Relaxed structures: amorphous Nd0.6Al0.4O1.5 on GaN

The learned potential PET-MAD made the insulator by melting and quenching. DFT then relaxed each cell, the stacks only partly.

A periodic stack with two interfaces, and hydrogen caps where the channel is cut (Al17Ga120H18N120Nd25O72), relaxed in r2SCAN:
372
Lattice="9.5674 5.5237 0 -9.5674 5.5237 0 0 0 46.6992" pbc="T T T"
Ga 0.019 0.015 0.017
Ga 6.368 5.541 0.005
Ga 0.012 5.571 0.046
Ga 1.579 8.281 0.006
Ga 1.623 2.779 0.119
Ga -6.399 5.522 0.121
Ga 4.796 8.277 0.116
N -3.15 1.865 0.647
N -0.005 1.853 0.647
N -1.599 4.624 0.622
N 4.78 4.595 0.598
N 7.97 4.602 0.57
N -6.349 7.364 0.646
N -3.184 7.38 0.568
N -0.027 7.4 0.634
N 3.183 7.364 0.634
N -4.779 4.607 0.663
N 1.624 4.655 0.667
N 1.582 10.122 0.69
Ga -3.187 7.372 2.541
Ga -3.175 1.844 2.6
Ga -0.008 1.842 2.595
Ga -4.777 4.607 2.612
Ga -1.599 4.604 2.577
Ga 1.603 4.62 2.601
Ga 4.778 4.597 2.558
Ga -6.365 7.371 2.601
Ga -0.011 7.374 2.581
Ga 3.181 7.358 2.591
Ga -1.596 10.118 2.555
Ga 1.589 10.123 2.618
N 0 0 3.237
N -4.784 2.762 3.237
N -1.595 2.762 3.237
N 1.595 2.762 3.237
N 4.784 2.762 3.237
N -6.378 5.524 3.237
N -3.189 5.524 3.237
N 0 5.524 3.237
N 3.189 5.524 3.237
N 6.378 5.524 3.237
N -1.595 8.286 3.237
N 1.595 8.286 3.237
Ga 0 0 5.194
Ga -4.784 2.762 5.194
Ga -1.595 2.762 5.194
Ga 1.595 2.762 5.194
Ga 4.784 2.762 5.194
Ga -6.378 5.524 5.194
Ga -3.189 5.524 5.194
Ga 0 5.524 5.194
Ga 3.189 5.524 5.194
Ga 6.378 5.524 5.194
Ga -1.595 8.286 5.194
Ga 1.595 8.286 5.194
N -3.189 1.841 5.835
N 0 1.841 5.835
N 3.189 1.841 5.835
N -7.973 4.603 5.835
N -4.784 4.603 5.835
N -1.595 4.603 5.835
N 1.595 4.603 5.835
N 4.784 4.603 5.835
N 7.973 4.603 5.835
N -3.189 7.365 5.835
N 0 7.365 5.835
N 3.189 7.365 5.835
Ga -3.189 1.841 7.792
Ga 0 1.841 7.792
Ga 3.189 1.841 7.792
Ga -7.973 4.603 7.792
Ga -4.784 4.603 7.792
Ga -1.595 4.603 7.792
Ga 1.595 4.603 7.792
Ga 4.784 4.603 7.792
Ga 7.973 4.603 7.792
Ga -3.189 7.365 7.792
Ga 0 7.365 7.792
Ga 3.189 7.365 7.792
N 0 0 8.432
N -4.784 2.762 8.432
N -1.595 2.762 8.432
N 1.595 2.762 8.432
N 4.784 2.762 8.432
N -6.378 5.524 8.432
N -3.189 5.524 8.432
N 0 5.524 8.432
N 3.189 5.524 8.432
N 6.378 5.524 8.432
N -1.595 8.286 8.432
N 1.595 8.286 8.432
Ga 0 0 10.389
Ga -4.784 2.762 10.389
Ga -1.595 2.762 10.389
Ga 1.595 2.762 10.389
Ga 4.784 2.762 10.389
Ga -6.378 5.524 10.389
Ga -3.189 5.524 10.389
Ga 0 5.524 10.389
Ga 3.189 5.524 10.389
Ga 6.378 5.524 10.389
Ga -1.595 8.286 10.389
Ga 1.595 8.286 10.389
N -3.189 1.841 11.029
N 0 1.841 11.029
N 3.189 1.841 11.029
N -7.973 4.603 11.029
N -4.784 4.603 11.029
N -1.595 4.603 11.029
N 1.595 4.603 11.029
N 4.784 4.603 11.029
N 7.973 4.603 11.029
N -3.189 7.365 11.029
N 0 7.365 11.029
N 3.189 7.365 11.029
H -3.189 1.841 12.049
H 0 1.841 12.049
H 3.189 1.841 12.049
H -7.973 4.603 12.049
H -1.595 4.603 12.049
H 4.784 4.603 12.049
H -3.189 7.365 12.049
H 0 7.365 12.049
H 3.189 7.365 12.049
H -3.189 1.841 16.009
H 0 1.841 16.009
H 3.189 1.841 16.009
H -7.973 4.603 16.009
H -1.595 4.603 16.009
H 4.784 4.603 16.009
H -3.189 7.365 16.009
H 0 7.365 16.009
H 3.189 7.365 16.009
N -3.189 1.841 17.029
N 0 1.841 17.029
N 3.189 1.841 17.029
N -7.973 4.603 17.029
N -4.784 4.603 17.029
N -1.595 4.603 17.029
N 1.595 4.603 17.029
N 4.784 4.603 17.029
N 7.973 4.603 17.029
N -3.189 7.365 17.029
N 0 7.365 17.029
N 3.189 7.365 17.029
Ga 0 0 17.669
Ga -4.784 2.762 17.669
Ga -1.595 2.762 17.669
Ga 1.595 2.762 17.669
Ga 4.784 2.762 17.669
Ga -6.378 5.524 17.669
Ga -3.189 5.524 17.669
Ga 0 5.524 17.669
Ga 3.189 5.524 17.669
Ga 6.378 5.524 17.669
Ga -1.595 8.286 17.669
Ga 1.595 8.286 17.669
N 0 0 19.626
N -4.784 2.762 19.626
N -1.595 2.762 19.626
N 1.595 2.762 19.626
N 4.784 2.762 19.626
N -6.378 5.524 19.626
N -3.189 5.524 19.626
N 0 5.524 19.626
N 3.189 5.524 19.626
N 6.378 5.524 19.626
N -1.595 8.286 19.626
N 1.595 8.286 19.626
Ga -3.189 1.841 20.266
Ga 0 1.841 20.266
Ga 3.189 1.841 20.266
Ga -7.973 4.603 20.266
Ga -4.784 4.603 20.266
Ga -1.595 4.603 20.266
Ga 1.595 4.603 20.266
Ga 4.784 4.603 20.266
Ga 7.973 4.603 20.266
Ga -3.189 7.365 20.266
Ga 0 7.365 20.266
Ga 3.189 7.365 20.266
N -3.189 1.841 22.223
N 0 1.841 22.223
N 3.189 1.841 22.223
N -7.973 4.603 22.223
N -4.784 4.603 22.223
N -1.595 4.603 22.223
N 1.595 4.603 22.223
N 4.784 4.603 22.223
N 7.973 4.603 22.223
N -3.189 7.365 22.223
N 0 7.365 22.223
N 3.189 7.365 22.223
Ga 0 0 22.863
Ga -4.784 2.762 22.863
Ga -1.595 2.762 22.863
Ga 1.595 2.762 22.863
Ga 4.784 2.762 22.863
Ga -6.378 5.524 22.863
Ga -3.189 5.524 22.863
Ga 0 5.524 22.863
Ga 3.189 5.524 22.863
Ga 6.378 5.524 22.863
Ga -1.595 8.286 22.863
Ga 1.595 8.286 22.863
N 0 0 24.82
N -4.784 2.762 24.82
N -1.595 2.762 24.82
N 1.595 2.762 24.82
N 4.784 2.762 24.82
N -6.378 5.524 24.82
N -3.189 5.524 24.82
N 0 5.524 24.82
N 3.189 5.524 24.82
N 6.378 5.524 24.82
N -1.595 8.286 24.82
N 1.595 8.286 24.82
Ga -4.758 4.576 25.435
Ga 7.944 4.586 25.443
Ga -0.006 7.365 25.45
Ga 1.586 10.109 25.39
Ga -0.008 1.87 25.459
Ga 3.202 1.892 25.465
Ga -1.608 4.604 25.468
Ga 1.601 4.598 25.504
Ga 4.792 4.611 25.544
Ga 3.204 7.343 25.492
Ga -3.193 7.367 25.513
Ga 6.373 7.363 25.529
N -0.041 1.842 27.428
N -4.818 4.549 27.389
N -7.978 4.605 27.416
N -1.666 4.614 27.387
N 3.2 7.284 27.419
N 0.017 7.362 27.362
N -1.602 10.079 27.391
N 3.238 1.894 27.462
N 1.575 4.518 27.457
N 4.83 4.618 27.499
N -3.181 7.365 27.469
N 6.354 7.377 27.483
Ga -6.364 5.562 27.648
Ga 9.518 5.519 27.755
Ga -0.033 5.482 27.959
Ga 1.641 8.23 27.997
Ga -1.652 2.807 28.141
Ga -3.256 5.519 28.103
Ga -1.563 8.252 28.092
Ga 1.568 2.69 28.197
Ga 3.175 5.44 28.189
Ga 6.429 5.552 28.223
Ga 4.737 8.23 28.198
Ga 4.874 2.813 28.267
O -0.22 5.742 29.737
O 1.583 8.207 29.811
O 1.567 2.094 29.933
O -1.506 3.098 29.912
O -3.713 5.452 29.879
O 7.037 5.568 29.925
O -1.305 8.241 29.947
O 3.074 5.188 29.989
O 4.397 8.331 29.978
O 5.044 2.935 30.086
Al 0.175 7.341 30.344
Nd -5.624 4.834 31.079
Nd -1.886 5.091 31.215
Nd -0.439 1.743 31.38
Nd -2.75 9.427 31.432
Nd 3.104 3.149 31.486
Nd 3.135 6.944 31.466
O 0.698 6.814 31.918
O -0.636 10.556 32.218
O -5.893 6.591 32.57
O 1.253 2.46 32.7
O -2.164 6.988 32.691
O 2.712 9.04 32.688
O -1.3 3.587 32.796
O 5.235 6.414 32.837
O -4.254 4.287 32.898
O 2.773 5.053 33.06
O 5.039 3.503 33.43
Nd -0.166 7.936 33.58
Al 4.367 5.201 33.752
Al 8.638 5.247 33.937
Al -5.725 3.829 33.965
Nd -3.992 6.441 34.008
Nd 0.678 4.25 34.122
O -2.099 9.541 34.13
Nd -2.985 2.528 34.151
O -0.994 1.349 34.4
Nd -7.686 6.455 34.368
O 0.417 9.937 34.801
Al 5.996 3.766 34.965
O -5.833 5.228 35.067
O 0.652 6.522 35.074
O 4.383 8.188 35.117
O 1.99 2.888 35.378
O 5 5.132 35.439
O -2.95 4.728 35.492
O -3.335 7.909 35.999
O -0.203 4.332 36.473
Al 0.342 9.756 36.558
Al -1.783 4.987 36.768
Al 0.638 6.57 36.811
O -8.243 5.64 36.931
Nd -4.906 4.011 37.007
O -1.142 6.627 37.314
O 1.13 8.289 37.268
O -1.271 9.577 37.264
O 5.715 7.582 37.394
Al -2.214 8.093 37.361
Nd 1.565 3.193 37.567
Nd 4.372 5.733 37.626
O 1.948 5.797 37.781
O 3.811 3.579 37.969
O -2.732 4.542 38.207
Al -8.426 5.938 38.613
O -0.171 1.573 38.797
Nd -2.346 2.235 39.03
O -2.779 8.074 39.033
Al 1.637 8.53 39.005
O 3.299 9.101 39.082
O -7.12 6.817 39.349
O 0.769 10.002 39.507
Al 1.777 5.674 39.624
O 0.882 4.204 39.711
O 6.048 5.72 39.696
Nd 4.397 2.659 39.92
Nd -1.992 5.886 40.014
O 0.96 7.196 39.983
Nd -1.516 9.899 40.044
O 3.399 5.54 40.282
O -1.885 3.605 40.759
O -4.093 6.332 40.811
Nd 0.601 2.339 41.051
Nd -6.311 5.088 41.094
Al 4.954 5.613 41.119
O -1.137 0.701 41.553
O 5.114 3.957 41.847
O 2.893 1.932 41.873
O -1.552 8.721 42.036
O -1.715 5.915 42.441
O 5.207 6.714 42.465
O 1.578 9.878 42.533
O 0.641 3.893 42.714
O -4.755 4.411 42.672
Nd -2.53 3.768 42.839
Nd -3.419 7.393 43.029
Nd 0.029 7.292 43.252
Nd 3.116 3.649 43.356
Nd 7.992 5.11 43.447
Al 4.866 6.633 44.169
Al 1.607 10.042 44.237
Al 0.212 3.84 44.377
Al -4.964 4.468 44.369
O -4.858 8.222 44.728
O -1.62 8.268 44.665
O -1.297 2.99 44.779
O -3.525 5.389 44.825
O 3.474 5.707 44.751
O -4.723 2.77 44.907
O -9.345 5.436 44.866
O 0.086 5.524 44.902
O 6.294 5.83 44.872
O 1.434 8.397 44.875
O 1.611 3.016 45.022
O -6.455 5.165 44.956
Ga -1.596 8.284 46.536
Ga -1.574 2.791 46.636
Ga 3.202 5.539 46.61
Ga -4.78 8.282 46.563
Ga -3.188 5.538 46.654
